Relaxed structures from a DFT study of the etch step (*N)2(*NH)SiF + HF(g) + HF(g) → (*N)(*NH)SiF2 + *NH + HF(g) (HF breaking the Si-N back bond (to *N), with a second HF as the proton's relay) on β-Si3N4(0001) with 6.0 OH and 6.0 NH per nm²

They can include metastable forms, forms that only their symmetry keeps from distorting, and reference structures, such as a clean host or a free molecule. Many lattices were held, and may come from another functional. Learned potentials proposed many of the starting structures, and made any amorphous part.

A slab (3 F, 37 H, 60 N, 8 O and 45 Si atoms), relaxed in r2SCAN+rVV10 with the first 60 atoms held:
153
Lattice="13.1581 0 0 -6.5791 11.3953 0 0 0 25" pbc="T T F"
H 10.907 0.976 6
H 6.859 1.361 6
H 1.971 1.461 6
H 4.328 4.775 6
H 0.28 5.159 6
H 8.55 5.26 6
H -2.251 8.573 6
H 6.859 8.958 6
H 1.971 9.058 6
H 4.546 1.866 6.36
H -0.657 2.727 6.36
H 9.269 3.005 6.359
H -2.033 5.664 6.36
H 5.922 6.525 6.36
H 2.689 6.803 6.359
H 4.546 9.463 6.36
H -0.657 10.323 6.36
H -3.89 10.602 6.359
N 8.772 0 7.197
Si 10.487 0.212 7.197
Si 7.731 1.379 7.197
Si 1.52 2.207 7.197
N -0.203 2.392 7.197
N 4.609 2.426 7.197
N 8.752 2.779 7.197
N 2.193 3.798 7.197
Si 3.908 4.011 7.197
Si 1.152 5.177 7.197
Si 8.099 6.006 7.197
N -1.97 6.225 7.197
N 6.376 6.191 7.197
N 2.173 6.577 7.197
N -4.386 7.597 7.197
Si -2.672 7.809 7.197
Si 7.731 8.975 7.197
Si 1.52 9.804 7.197
N -0.203 9.989 7.197
N 4.609 10.023 7.197
N -4.406 10.375 7.197
N 4.386 0 8.649
N 10.985 1.02 8.649
N 1.97 1.372 8.649
N 6.783 1.406 8.649
Si 5.059 1.591 8.649
Si -1.152 2.42 8.649
Si 9.251 3.586 8.649
N -2.193 3.799 8.649
N 4.406 4.818 8.649
N 0.203 5.205 8.649
N 8.549 5.171 8.649
Si -1.52 5.389 8.649
Si 5.427 6.218 8.649
Si 2.672 7.384 8.649
N 4.386 7.597 8.649
N -2.173 8.617 8.649
N 1.97 8.969 8.649
N 6.782 9.003 8.649
Si 5.059 9.188 8.649
Si -1.152 10.017 8.649
Si -3.908 11.183 8.649
N 8.771 -0.001 10.11
Si 10.49 0.198 10.099
Si 7.741 1.39 10.096
Si 1.507 2.215 10.088
N -0.218 2.393 10.099
N 4.615 2.413 10.098
N 8.766 2.79 10.098
N 2.193 3.805 10.134
Si 3.915 3.999 10.096
Si 1.159 5.195 10.097
Si 8.085 6.007 10.098
N -1.962 6.205 10.1
N 6.356 6.19 10.1
N 2.187 6.591 10.098
N -4.384 7.595 10.112
Si -2.664 7.795 10.1
Si 7.739 8.983 10.097
Si 1.502 9.807 10.096
N -0.223 9.994 10.1
N 4.615 10.007 10.1
N -4.399 10.391 10.1
N 10.986 0.998 11.549
N 1.987 1.399 11.531
N 6.8 1.427 11.545
N 4.406 4.8 11.55
N 0.218 5.221 11.547
N 8.52 5.171 11.547
N -2.164 8.592 11.548
N 1.944 8.973 11.544
N 6.796 8.996 11.54
Si 5.082 1.584 11.557
Si -1.166 2.398 11.563
Si 9.242 3.601 11.564
Si -1.509 5.382 11.567
Si 5.416 6.212 11.565
Si 2.667 7.409 11.559
Si 5.084 9.19 11.567
Si -1.166 9.999 11.568
Si -3.913 11.195 11.565
N 4.388 0.001 11.663
N 10.965 3.793 11.663
N 4.385 7.602 11.666
N -0.144 2.391 12.94
N -4.448 10.34 12.935
Si 10.478 0.23 13.024
Si 7.735 1.354 13.01
Si 1.533 2.216 12.966
N 4.565 2.454 12.955
N 8.748 2.736 12.97
Si 3.904 4.029 13.014
Si 1.132 5.174 13.014
Si 8.116 6.013 13.015
N -2.015 6.246 12.967
N 6.407 6.207 12.975
N 2.178 6.527 12.955
Si -2.695 7.829 13.022
Si 7.73 8.956 13.011
Si 1.541 9.816 13.01
N -0.162 10.008 12.967
N 4.587 10.056 12.974
N 8.767 7.593 13.126
N 2.197 11.394 13.114
N 2.191 3.803 13.237
H 9.514 2.649 13.641
H -2.48 5.628 13.635
H 2.935 6.46 13.635
H 6.117 6.938 13.629
H 4.195 1.825 13.663
H -0.521 2.91 13.731
H 4.142 9.435 13.651
H -0.482 10.694 13.651
H -3.918 10.53 13.78
F 2.06 1.375 14.219
O 10.833 1.106 14.347
O 6.767 1.299 14.326
H 6.105 2.004 14.342
H 8.454 4.239 14.26
O 4.353 4.881 14.331
O 0.176 5.154 14.329
H 5.266 5.213 14.257
O 8.644 5.189 14.32
H -0.572 5.771 14.257
H 1.847 8.058 14.295
O -2.236 8.666 14.339
O 6.761 8.885 14.323
H -1.312 8.957 14.296
O 2.076 9 14.319
H 6.076 9.57 14.313
H 11.733 1.276 14.65
H 2.111 3.75 15.108
F -0.343 2.429 15.861
H 0.491 2.854 16.022
F 1.944 3.547 16.025

A slab (3 F, 37 H, 60 N, 8 O and 45 Si atoms), relaxed in r2SCAN+rVV10 with the first 60 atoms held:
153
Lattice="13.1581 0 0 -6.5791 11.3953 0 0 0 25" pbc="T T F"
H 10.907 0.976 6
H 6.859 1.361 6
H 1.971 1.461 6
H 4.328 4.775 6
H 0.28 5.159 6
H 8.55 5.26 6
H -2.251 8.573 6
H 6.859 8.958 6
H 1.971 9.058 6
H 4.546 1.866 6.36
H -0.657 2.727 6.36
H 9.269 3.005 6.359
H -2.033 5.664 6.36
H 5.922 6.525 6.36
H 2.689 6.803 6.359
H 4.546 9.463 6.36
H -0.657 10.323 6.36
H -3.89 10.602 6.359
N 8.772 0 7.197
Si 10.487 0.212 7.197
Si 7.731 1.379 7.197
Si 1.52 2.207 7.197
N -0.203 2.392 7.197
N 4.609 2.426 7.197
N 8.752 2.779 7.197
N 2.193 3.798 7.197
Si 3.908 4.011 7.197
Si 1.152 5.177 7.197
Si 8.099 6.006 7.197
N -1.97 6.225 7.197
N 6.376 6.191 7.197
N 2.173 6.577 7.197
N -4.386 7.597 7.197
Si -2.672 7.809 7.197
Si 7.731 8.975 7.197
Si 1.52 9.804 7.197
N -0.203 9.989 7.197
N 4.609 10.023 7.197
N -4.406 10.375 7.197
N 4.386 0 8.649
N 10.985 1.02 8.649
N 1.97 1.372 8.649
N 6.783 1.406 8.649
Si 5.059 1.591 8.649
Si -1.152 2.42 8.649
Si 9.251 3.586 8.649
N -2.193 3.799 8.649
N 4.406 4.818 8.649
N 0.203 5.205 8.649
N 8.549 5.171 8.649
Si -1.52 5.389 8.649
Si 5.427 6.218 8.649
Si 2.672 7.384 8.649
N 4.386 7.597 8.649
N -2.173 8.617 8.649
N 1.97 8.969 8.649
N 6.782 9.003 8.649
Si 5.059 9.188 8.649
Si -1.152 10.017 8.649
Si -3.908 11.183 8.649
Si 10.489 0.192 10.091
Si 7.748 1.38 10.089
Si 1.503 2.191 10.143
N -0.217 2.395 10.077
N 4.624 2.416 10.096
N 8.764 2.784 10.092
Si 3.913 3.995 10.092
Si 1.163 5.184 10.095
Si 8.088 6.011 10.096
N -1.956 6.209 10.101
N 6.359 6.192 10.096
N 2.184 6.586 10.096
N -4.38 7.598 10.113
Si -2.66 7.799 10.102
Si 7.746 8.993 10.097
Si 1.497 9.802 10.096
N -0.226 9.994 10.103
N 4.616 10.003 10.099
N -4.399 10.404 10.11
N 2.194 11.384 10.105
N 2.195 3.795 10.174
N 10.984 0.996 11.534
N 6.816 1.404 11.538
Si 5.102 1.586 11.549
Si -1.169 2.4 11.519
N 4.396 4.823 11.533
N 0.22 5.208 11.549
N 8.518 5.165 11.541
N 1.94 8.966 11.546
N 6.795 8.981 11.535
N 1.931 1.403 11.621
Si 9.239 3.597 11.554
N 10.957 3.792 11.64
Si -1.514 5.376 11.562
Si 5.421 6.225 11.556
Si 2.665 7.403 11.554
N -2.159 8.592 11.554
Si 5.086 9.187 11.561
Si -1.172 10.01 11.571
Si -3.928 11.223 11.592
N 4.386 0.014 11.668
N 4.381 7.603 11.666
N -0.149 2.45 12.859
N 4.688 2.506 12.942
N 2.181 6.499 12.942
N -4.45 10.304 12.935
Si 10.488 0.226 13.008
Si 7.744 1.344 13.006
N 8.756 2.728 12.962
Si 3.992 4.039 12.999
Si 1.11 5.175 13.014
Si 8.117 5.999 13.012
N -2.006 6.238 12.968
N 6.41 6.206 12.966
Si -2.691 7.823 13.022
Si 7.729 8.929 13.004
Si 1.542 9.814 13.011
N -0.161 10.014 12.97
N 4.593 10.051 12.967
N 8.773 7.572 13.131
N 2.211 11.388 13.123
Si 1.479 2.065 13.252
N 2.228 3.778 13.389
H 4.25 1.881 13.617
H 9.525 2.649 13.63
H -0.594 2.936 13.631
H -2.478 5.62 13.631
H 2.931 6.45 13.632
H 6.124 6.938 13.621
H 4.139 9.433 13.641
H -0.473 10.711 13.648
H -3.907 10.481 13.773
F 2.697 1.2 13.979
H 8.442 4.217 14.247
O 10.912 1.091 14.328
O 6.79 1.284 14.33
H 6.114 1.976 14.341
O 4.367 4.918 14.317
O 0.189 5.142 14.348
O 8.635 5.167 14.317
H 5.28 5.253 14.275
H -0.566 5.754 14.283
H 1.827 8.058 14.317
O -2.227 8.653 14.342
O 6.75 8.852 14.313
H -1.315 8.976 14.278
O 2.08 8.992 14.317
H 6.061 9.534 14.293
H 2.292 3.867 14.43
H 11.855 1.234 14.482
F 0.864 2.046 14.906
H 1.847 2.719 15.954
F 2.519 3.353 16.179

A slab (3 F, 37 H, 60 N, 8 O and 45 Si atoms), relaxed in r2SCAN+rVV10 with the first 60 atoms held:
153
Lattice="13.1581 0 0 -6.5791 11.3953 0 0 0 25" pbc="T T F"
H 10.907 0.976 6
H 6.859 1.361 6
H 1.971 1.461 6
H 4.328 4.775 6
H 0.28 5.159 6
H 8.55 5.26 6
H -2.251 8.573 6
H 6.859 8.958 6
H 1.971 9.058 6
H 4.546 1.866 6.36
H -0.657 2.727 6.36
H 9.269 3.005 6.359
H -2.033 5.664 6.36
H 5.922 6.525 6.36
H 2.689 6.803 6.359
H 4.546 9.463 6.36
H -0.657 10.323 6.36
H -3.89 10.602 6.359
N 8.772 0 7.197
Si 10.487 0.212 7.197
Si 7.731 1.379 7.197
Si 1.52 2.207 7.197
N -0.203 2.392 7.197
N 4.609 2.426 7.197
N 8.752 2.779 7.197
N 2.193 3.798 7.197
Si 3.908 4.011 7.197
Si 1.152 5.177 7.197
Si 8.099 6.006 7.197
N -1.97 6.225 7.197
N 6.376 6.191 7.197
N 2.173 6.577 7.197
N -4.386 7.597 7.197
Si -2.672 7.809 7.197
Si 7.731 8.975 7.197
Si 1.52 9.804 7.197
N -0.203 9.989 7.197
N 4.609 10.023 7.197
N -4.406 10.375 7.197
N 4.386 0 8.649
N 10.985 1.02 8.649
N 1.97 1.372 8.649
N 6.783 1.406 8.649
Si 5.059 1.591 8.649
Si -1.152 2.42 8.649
Si 9.251 3.586 8.649
N -2.193 3.799 8.649
N 4.406 4.818 8.649
N 0.203 5.205 8.649
N 8.549 5.171 8.649
Si -1.52 5.389 8.649
Si 5.427 6.218 8.649
Si 2.672 7.384 8.649
N 4.386 7.597 8.649
N -2.173 8.617 8.649
N 1.97 8.969 8.649
N 6.782 9.003 8.649
Si 5.059 9.188 8.649
Si -1.152 10.017 8.649
Si -3.908 11.183 8.649
N 8.776 0.012 10.11
Si 10.498 0.205 10.104
Si 7.741 1.397 10.095
Si 1.487 2.191 10.132
N -0.232 2.408 10.1
N 4.6 2.408 10.094
N 8.762 2.798 10.098
Si 3.909 3.999 10.11
Si 1.159 5.188 10.111
Si 8.08 6.004 10.097
N -1.96 6.212 10.096
N 6.356 6.197 10.096
N 2.195 6.584 10.096
N 8.774 7.586 10.123
Si -2.664 7.795 10.096
Si 7.739 8.97 10.094
Si 1.512 9.82 10.087
N -0.211 9.996 10.088
N 4.623 10.014 10.101
N -4.352 10.332 10.067
N 2.189 3.78 10.182
N 6.796 1.453 11.541
Si 5.08 1.589 11.548
Si -1.209 2.456 11.545
N 8.503 5.178 11.549
Si 2.669 7.432 11.544
N -2.141 8.583 11.544
N 1.944 8.993 11.532
Si -3.851 11.11 11.521
N 10.994 1.011 11.557
N 1.854 1.219 11.552
Si 9.224 3.617 11.561
N 10.937 3.833 11.641
N 4.418 4.801 11.563
N 0.227 5.256 11.563
Si -1.496 5.404 11.563
Si 5.416 6.219 11.56
N 4.392 7.611 11.647
N 6.814 9.045 11.556
Si 5.087 9.2 11.573
Si -1.141 9.991 11.552
N -2.163 11.391 11.623
N 4.522 2.421 12.945
N -0.149 2.566 12.877
N -4.288 10.267 12.932
Si 10.465 0.231 13.028
Si 1.017 1.377 13.018
Si 7.722 1.374 13.011
N 8.749 2.749 12.971
Si 1.15 5.227 13.044
Si 8.118 6.025 13.015
N -2.012 6.242 12.972
N 6.423 6.25 12.954
N 2.165 6.61 12.958
Si -2.676 7.824 13.019
Si 7.76 8.96 13.021
Si 1.541 9.832 13.002
N -0.164 10.018 12.963
N 4.52 10.033 12.968
N 8.758 0.019 13.108
Si 3.955 4.041 13.055
N -4.369 7.592 13.145
N 2.274 3.977 13.361
F 0.125 0.118 13.461
H 3.982 1.796 13.537
H 9.521 2.654 13.633
H -2.498 5.619 13.62
H 2.947 6.495 13.603
H 6.106 6.949 13.629
H 4.038 9.407 13.613
H -3.564 10.24 13.646
H -0.47 10.736 13.622
H -0.474 3.089 13.682
H 5.967 1.939 14.192
H 8.441 4.233 14.236
H 5.485 5.118 14.225
H -0.6 5.791 14.236
H 1.872 8.065 14.235
H -1.278 8.981 14.244
O 10.805 1.131 14.341
O 6.722 1.332 14.3
F 1.946 1.46 14.341
H 2.085 3.556 14.264
O 0.165 5.199 14.344
O 8.626 5.185 14.319
O -2.197 8.673 14.328
O 6.779 8.902 14.322
O 2.058 9.016 14.318
H 6.068 9.56 14.278
O 4.571 4.814 14.354
H 11.666 1.102 14.777
H 0.746 1.191 15.78
F -0.128 1.354 16.056

A slab (3 F, 37 H, 60 N, 8 O and 45 Si atoms), relaxed in r2SCAN+rVV10 with the first 60 atoms held:
153
Lattice="13.1581 0 0 -6.5791 11.3953 0 0 0 25" pbc="T T F"
H 10.907 0.976 6
H 6.859 1.361 6
H 1.971 1.461 6
H 4.328 4.775 6
H 0.28 5.159 6
H 8.55 5.26 6
H -2.251 8.573 6
H 6.859 8.958 6
H 1.971 9.058 6
H 4.546 1.866 6.36
H -0.657 2.727 6.36
H 9.269 3.005 6.359
H -2.033 5.664 6.36
H 5.922 6.525 6.36
H 2.689 6.803 6.359
H 4.546 9.463 6.36
H -0.657 10.323 6.36
H -3.89 10.602 6.359
N 8.772 0 7.197
Si 10.487 0.212 7.197
Si 7.731 1.379 7.197
Si 1.52 2.207 7.197
N -0.203 2.392 7.197
N 4.609 2.426 7.197
N 8.752 2.779 7.197
N 2.193 3.798 7.197
Si 3.908 4.011 7.197
Si 1.152 5.177 7.197
Si 8.099 6.006 7.197
N -1.97 6.225 7.197
N 6.376 6.191 7.197
N 2.173 6.577 7.197
N -4.386 7.597 7.197
Si -2.672 7.809 7.197
Si 7.731 8.975 7.197
Si 1.52 9.804 7.197
N -0.203 9.989 7.197
N 4.609 10.023 7.197
N -4.406 10.375 7.197
N 4.386 0 8.649
N 10.985 1.02 8.649
N 1.97 1.372 8.649
N 6.783 1.406 8.649
Si 5.059 1.591 8.649
Si -1.152 2.42 8.649
Si 9.251 3.586 8.649
N -2.193 3.799 8.649
N 4.406 4.818 8.649
N 0.203 5.205 8.649
N 8.549 5.171 8.649
Si -1.52 5.389 8.649
Si 5.427 6.218 8.649
Si 2.672 7.384 8.649
N 4.386 7.597 8.649
N -2.173 8.617 8.649
N 1.97 8.969 8.649
N 6.782 9.003 8.649
Si 5.059 9.188 8.649
Si -1.152 10.017 8.649
Si -3.908 11.183 8.649
Si 10.489 0.199 10.099
Si 7.739 1.388 10.096
Si 1.505 2.215 10.087
N -0.221 2.386 10.104
N 4.61 2.408 10.099
N 8.762 2.79 10.097
N 2.191 3.802 10.119
Si 3.913 3.998 10.096
Si 1.159 5.196 10.1
Si 8.088 6.011 10.096
N -1.961 6.206 10.101
N 6.361 6.194 10.096
N 2.188 6.592 10.101
N -4.38 7.598 10.103
Si -2.661 7.793 10.098
Si 7.742 8.982 10.095
Si 1.502 9.806 10.098
N -0.223 9.997 10.1
N 4.619 10.011 10.1
N -4.401 10.394 10.103
N 2.192 11.394 10.116
N 1.967 1.392 11.543
N 6.794 1.416 11.543
N 4.42 4.794 11.545
N 8.528 5.181 11.545
N -2.158 8.589 11.547
N 1.941 8.975 11.549
N 6.802 8.998 11.542
N 10.973 1.004 11.559
Si 5.077 1.58 11.557
Si -1.172 2.402 11.567
Si 9.241 3.609 11.557
N 10.964 3.797 11.649
N 0.222 5.228 11.554
Si -1.502 5.384 11.569
Si 5.418 6.208 11.558
Si 2.67 7.41 11.563
Si 5.088 9.184 11.561
Si -1.166 9.999 11.567
Si -3.923 11.195 11.572
N 4.389 7.598 11.655
N -2.201 11.392 11.67
Si 1.522 2.27 12.945
N 8.728 2.747 12.946
N 4.581 10.053 12.942
Si 10.458 0.199 13.005
Si 7.729 1.367 13.008
N -0.16 2.405 12.959
N 4.565 2.449 12.959
Si 3.9 4.03 13.011
Si 1.147 5.177 13.024
Si 8.117 6.021 13.009
N -2.005 6.239 12.974
N 6.41 6.211 12.968
N 2.184 6.539 12.967
Si -2.687 7.816 13.014
Si 7.731 8.951 13.009
Si 1.538 9.813 13.019
N -0.166 10.013 12.968
N -4.454 10.352 12.966
N 8.763 0.006 13.133
N 2.201 3.815 13.141
N -4.381 7.597 13.094
H 2.947 6.461 13.641
H 6.103 6.921 13.635
H -0.479 10.714 13.642
H 4.192 1.82 13.665
H 9.39 2.872 13.71
H -0.538 2.996 13.701
H -2.443 5.613 13.654
H 4.322 9.441 13.712
H -3.769 10.383 13.719
H 5.274 5.21 14.229
O 6.762 1.329 14.327
F 2.005 1.423 14.258
H 6.077 2.014 14.29
O 4.362 4.881 14.323
O 0.209 5.121 14.349
H -0.553 5.719 14.315
H 1.853 8.049 14.279
O -2.245 8.681 14.324
O 6.776 8.828 14.33
H -1.32 8.974 14.273
O 2.05 8.998 14.335
O 10.953 0.948 14.398
O 8.64 5.274 14.358
H 8.415 4.345 14.466
H 11.846 0.684 14.689
H 6.479 9.662 14.713
H 10.83 2.365 14.861
H 0.91 0.493 14.961
F 10.745 3.327 14.99
F 0.162 0.076 15.371

A slab (3 F, 37 H, 60 N, 8 O and 45 Si atoms), relaxed in r2SCAN+rVV10 with the first 60 atoms held:
153
Lattice="13.1581 0 0 -6.5791 11.3953 0 0 0 25" pbc="T T F"
H 10.907 0.976 6
H 6.859 1.361 6
H 1.971 1.461 6
H 4.328 4.775 6
H 0.28 5.159 6
H 8.55 5.26 6
H -2.251 8.573 6
H 6.859 8.958 6
H 1.971 9.058 6
H 4.546 1.866 6.36
H -0.657 2.727 6.36
H 9.269 3.005 6.359
H -2.033 5.664 6.36
H 5.922 6.525 6.36
H 2.689 6.803 6.359
H 4.546 9.463 6.36
H -0.657 10.323 6.36
H -3.89 10.602 6.359
N 8.772 0 7.197
Si 10.487 0.212 7.197
Si 7.731 1.379 7.197
Si 1.52 2.207 7.197
N -0.203 2.392 7.197
N 4.609 2.426 7.197
N 8.752 2.779 7.197
N 2.193 3.798 7.197
Si 3.908 4.011 7.197
Si 1.152 5.177 7.197
Si 8.099 6.006 7.197
N -1.97 6.225 7.197
N 6.376 6.191 7.197
N 2.173 6.577 7.197
N -4.386 7.597 7.197
Si -2.672 7.809 7.197
Si 7.731 8.975 7.197
Si 1.52 9.804 7.197
N -0.203 9.989 7.197
N 4.609 10.023 7.197
N -4.406 10.375 7.197
N 4.386 0 8.649
N 10.985 1.02 8.649
N 1.97 1.372 8.649
N 6.783 1.406 8.649
Si 5.059 1.591 8.649
Si -1.152 2.42 8.649
Si 9.251 3.586 8.649
N -2.193 3.799 8.649
N 4.406 4.818 8.649
N 0.203 5.205 8.649
N 8.549 5.171 8.649
Si -1.52 5.389 8.649
Si 5.427 6.218 8.649
Si 2.672 7.384 8.649
N 4.386 7.597 8.649
N -2.173 8.617 8.649
N 1.97 8.969 8.649
N 6.782 9.003 8.649
Si 5.059 9.188 8.649
Si -1.152 10.017 8.649
Si -3.908 11.183 8.649
Si 10.489 0.197 10.098
Si 7.743 1.39 10.095
Si 1.505 2.217 10.083
N -0.221 2.388 10.103
N 4.611 2.413 10.097
N 8.767 2.791 10.099
N 2.189 3.804 10.113
Si 3.909 4.001 10.096
Si 1.16 5.199 10.099
Si 8.087 6.007 10.097
N -1.963 6.205 10.101
N 6.361 6.192 10.097
N 2.188 6.593 10.102
N -4.384 7.597 10.116
Si -2.663 7.794 10.099
Si 7.738 8.982 10.1
Si 1.503 9.805 10.098
N -0.223 9.995 10.099
N 4.623 10.009 10.103
N -4.401 10.391 10.1
N 2.191 11.393 10.109
N 10.971 1 11.548
N 1.975 1.392 11.534
N 6.798 1.434 11.542
N 4.405 4.8 11.548
N 8.537 5.178 11.543
N -2.165 8.593 11.549
N 1.94 8.973 11.548
Si 5.082 1.589 11.554
Si -1.171 2.39 11.567
Si 9.249 3.605 11.562
N 0.222 5.233 11.552
Si -1.5 5.385 11.568
Si 5.415 6.206 11.558
Si 2.67 7.41 11.567
N 6.802 9.006 11.56
Si 5.079 9.191 11.576
Si -1.164 10.001 11.564
Si -3.908 11.2 11.558
N 4.388 0.004 11.659
N -2.186 3.794 11.669
N 4.39 7.6 11.652
Si 1.532 2.266 12.934
N 6.417 6.187 12.946
Si 10.46 0.218 13.018
Si 7.731 1.363 13.006
N -0.151 2.38 12.954
N 4.568 2.455 12.955
N 8.752 2.742 12.97
Si 3.896 4.031 13.014
Si 1.149 5.179 13.021
Si 8.113 6.013 13.009
N -2.009 6.247 12.97
N 2.181 6.544 12.973
Si -2.688 7.824 13.019
Si 7.753 8.966 13.006
Si 1.537 9.814 13.017
N -0.17 10.013 12.968
N 4.58 10.062 12.962
N -4.42 10.352 12.951
N 8.758 0.004 13.11
N 2.193 3.813 13.125
N 8.771 7.595 13.133
H 9.52 2.651 13.637
H -2.472 5.627 13.637
H -0.477 10.72 13.637
H 4.211 1.827 13.669
H -0.527 2.96 13.701
H 2.934 6.491 13.662
H 5.985 6.696 13.717
H 4.283 9.447 13.719
H -3.742 10.397 13.709
H 8.453 4.242 14.242
O 10.841 1.104 14.335
O 6.757 1.324 14.32
F 2.025 1.428 14.251
H 6.086 2.022 14.295
O 0.182 5.118 14.332
O 8.636 5.194 14.322
H -0.547 5.758 14.277
H 1.879 8.071 14.32
O -2.235 8.683 14.328
H -1.315 8.989 14.258
O 2.047 9.024 14.344
O 4.272 4.837 14.374
O 6.862 9.028 14.401
H 5.174 5.151 14.487
H 11.735 0.993 14.685
H 6.663 9.935 14.695
H 5.764 8.161 14.931
H 0.898 0.608 15.007
F 5.025 7.548 15.098
F 0.138 0.184 15.387

A slab (3 F, 37 H, 60 N, 8 O and 45 Si atoms), relaxed in r2SCAN+rVV10 with the first 60 atoms held:
153
Lattice="13.1581 0 0 -6.5791 11.3953 0 0 0 25" pbc="T T F"
H 10.907 0.976 6
H 6.859 1.361 6
H 1.971 1.461 6
H 4.328 4.775 6
H 0.28 5.159 6
H 8.55 5.26 6
H -2.251 8.573 6
H 6.859 8.958 6
H 1.971 9.058 6
H 4.546 1.866 6.36
H -0.657 2.727 6.36
H 9.269 3.005 6.359
H -2.033 5.664 6.36
H 5.922 6.525 6.36
H 2.689 6.803 6.359
H 4.546 9.463 6.36
H -0.657 10.323 6.36
H -3.89 10.602 6.359
N 8.772 0 7.197
Si 10.487 0.212 7.197
Si 7.731 1.379 7.197
Si 1.52 2.207 7.197
N -0.203 2.392 7.197
N 4.609 2.426 7.197
N 8.752 2.779 7.197
N 2.193 3.798 7.197
Si 3.908 4.011 7.197
Si 1.152 5.177 7.197
Si 8.099 6.006 7.197
N -1.97 6.225 7.197
N 6.376 6.191 7.197
N 2.173 6.577 7.197
N -4.386 7.597 7.197
Si -2.672 7.809 7.197
Si 7.731 8.975 7.197
Si 1.52 9.804 7.197
N -0.203 9.989 7.197
N 4.609 10.023 7.197
N -4.406 10.375 7.197
N 4.386 0 8.649
N 10.985 1.02 8.649
N 1.97 1.372 8.649
N 6.783 1.406 8.649
Si 5.059 1.591 8.649
Si -1.152 2.42 8.649
Si 9.251 3.586 8.649
N -2.193 3.799 8.649
N 4.406 4.818 8.649
N 0.203 5.205 8.649
N 8.549 5.171 8.649
Si -1.52 5.389 8.649
Si 5.427 6.218 8.649
Si 2.672 7.384 8.649
N 4.386 7.597 8.649
N -2.173 8.617 8.649
N 1.97 8.969 8.649
N 6.782 9.003 8.649
Si 5.059 9.188 8.649
Si -1.152 10.017 8.649
Si -3.908 11.183 8.649
Si 10.489 0.196 10.097
Si 7.742 1.391 10.095
Si 1.505 2.215 10.085
N -0.22 2.387 10.104
N 4.608 2.413 10.097
N 8.767 2.791 10.098
N 2.189 3.802 10.124
Si 3.911 4.003 10.099
Si 1.159 5.197 10.099
Si 8.091 6.008 10.096
N -1.958 6.206 10.102
N 6.363 6.19 10.099
N 2.185 6.592 10.099
N -4.382 7.598 10.11
Si -2.663 7.793 10.098
Si 7.737 8.98 10.099
Si 1.501 9.807 10.098
N -0.224 9.998 10.099
N 4.621 10.009 10.101
N -4.405 10.392 10.101
N 2.19 11.394 10.109
N 10.971 0.999 11.548
N 1.97 1.39 11.54
N 6.793 1.433 11.541
Si 5.076 1.582 11.55
N 8.564 5.186 11.535
N -2.161 8.59 11.547
N 1.933 8.974 11.549
Si -1.172 2.387 11.566
Si 9.253 3.608 11.559
N 4.401 4.803 11.557
N 0.226 5.233 11.556
Si -1.499 5.383 11.569
Si 5.422 6.212 11.565
Si 2.67 7.414 11.558
N 4.385 7.599 11.636
N 6.797 8.996 11.553
Si 5.077 9.187 11.572
Si -1.169 10.002 11.562
Si -3.922 11.19 11.567
N 4.377 -0.001 11.662
N -2.182 3.792 11.668
Si 1.527 2.262 12.94
N 6.434 6.185 12.931
Si 10.456 0.214 13.017
Si 7.729 1.368 13.004
N -0.153 2.382 12.956
N 4.553 2.443 12.951
N 8.752 2.743 12.962
Si 3.897 4.022 13.006
Si 1.153 5.184 13.021
Si 8.117 6.007 13.006
N -1.997 6.244 12.976
N 2.192 6.543 12.967
Si -2.683 7.821 13.016
Si 7.737 8.935 13.007
Si 1.53 9.819 13.015
N -0.176 10.022 12.964
N 4.57 10.058 12.956
N -4.444 10.337 12.957
N 8.753 0.007 13.111
N -4.376 7.585 13.121
N 2.194 3.812 13.159
H 9.513 2.663 13.638
H -2.476 5.625 13.634
H 2.961 6.528 13.638
H -0.484 10.731 13.631
H 4.191 1.806 13.655
H -0.538 2.953 13.705
H 4.286 9.438 13.715
H -3.757 10.371 13.708
H 5.92 6.238 13.807
H -1.312 8.997 14.246
O 10.845 1.097 14.335
O 6.752 1.345 14.318
F 2.019 1.422 14.258
H 6.088 2.05 14.277
H 8.422 4.248 14.266
O 4.429 4.856 14.312
O 0.196 5.143 14.342
O 8.638 5.193 14.323
H -0.547 5.766 14.265
H 1.875 8.073 14.31
O -2.229 8.684 14.324
O 2.02 9.028 14.348
O 6.825 8.955 14.387
H 11.735 0.967 14.686
H 6.638 9.853 14.713
H 5.601 8.126 14.79
H 0.897 0.547 14.974
F 4.76 7.681 14.973
H 3.907 4.804 15.117
F 0.141 0.135 15.374
